Hf2ZrGa3Al6 (Fmmm)

This crystal was derived from HfGaAl2 (I4/mmm; itself a constructed crystal) by replacing 33.3% of the Hf by Zr in an ordered pattern.

The geometry is from r2SCAN (our DFT code, 500 eV cutoff) under symmetry constraints. Values from the hybrid HSE06 (our DFT code), PBEsol (our DFT code) and the machine-learned potential MACE-MPA-0 follow a separate relaxation.

Computing times, on virtual CPUs of a shared AMD EPYC server
Method | k-points | One run
r2SCAN (our DFT code) | 7×7×7 | 98 s on 1 CPU
PBEsol (our DFT code) | 7×7×7 | 54 s on 1 CPU
MS2 (VASP) | 7×7×7 | not given
MS-PBEl (VASP) | 7×7×7 | not given
HISS (our DFT code) | 7×7×7 | 44 s on 12 CPUs
HSE06 (our DFT code) | 7×7×7 | 43 s on 12 CPUs
MACE-MPA-0 | n/a | under 1 s on 1 CPU
One run is the wall time to compute the 12-atom cell from scratch, at fixed geometry with those k-points, plus any analysis of its bands, orbitals and charges, which differs between methods.

HSE06 tends to make a metal's bands too wide and its moments too large, so a GGA is often nearer to measurement. The density of states is a broadened average over interpolated bands, and can be 20% or more from the value at the Fermi level itself.

data_Hf2ZrGa3Al6
_symmetry_space_group_name_H-M 'Fmmm'
_symmetry_Int_Tables_number 69
_cell_length_a 5.504
_cell_length_b 9.051
_cell_length_c 16.529
_cell_angle_alpha 90
_cell_angle_beta 90
_cell_angle_gamma 90
loop_
_atom_site_label
_atom_site_fract_x
_atom_site_fract_y
_atom_site_fract_z
Al1 0.25 0.25 0.0837
Al2 0.25 0.25 0.25
Ga1 0 0 0.167
Ga2 0 0 0.5
Zr1 0 0 0
Hf1 0 0 0.3333

Property | r2SCAN | HSE06 | PBEsol | MACE-MPA-0
Formation energy (eV/atom) | −0.480 | −0.494 | −0.473 | −0.429
Volume per atom (Å³) | 17.15 | 17.28 | 16.96 | 16.97
Bulk modulus (GPa) | n/a | 112 | 113 | 104
Density of states within 0.4 eV of E_F (states/eV per atom) | 0.29 | 0.25 | 0.31 | n/a
Shear modulus (GPa) | n/a | 91 | 88 | 80
Debye temperature from elasticity (K) | n/a | 474 | 463 | 442

It has no band gap in r2SCAN. It has none in HISS or HSE06 either.

At 0 K, r2SCAN finds no imaginary vibration at the zone centre.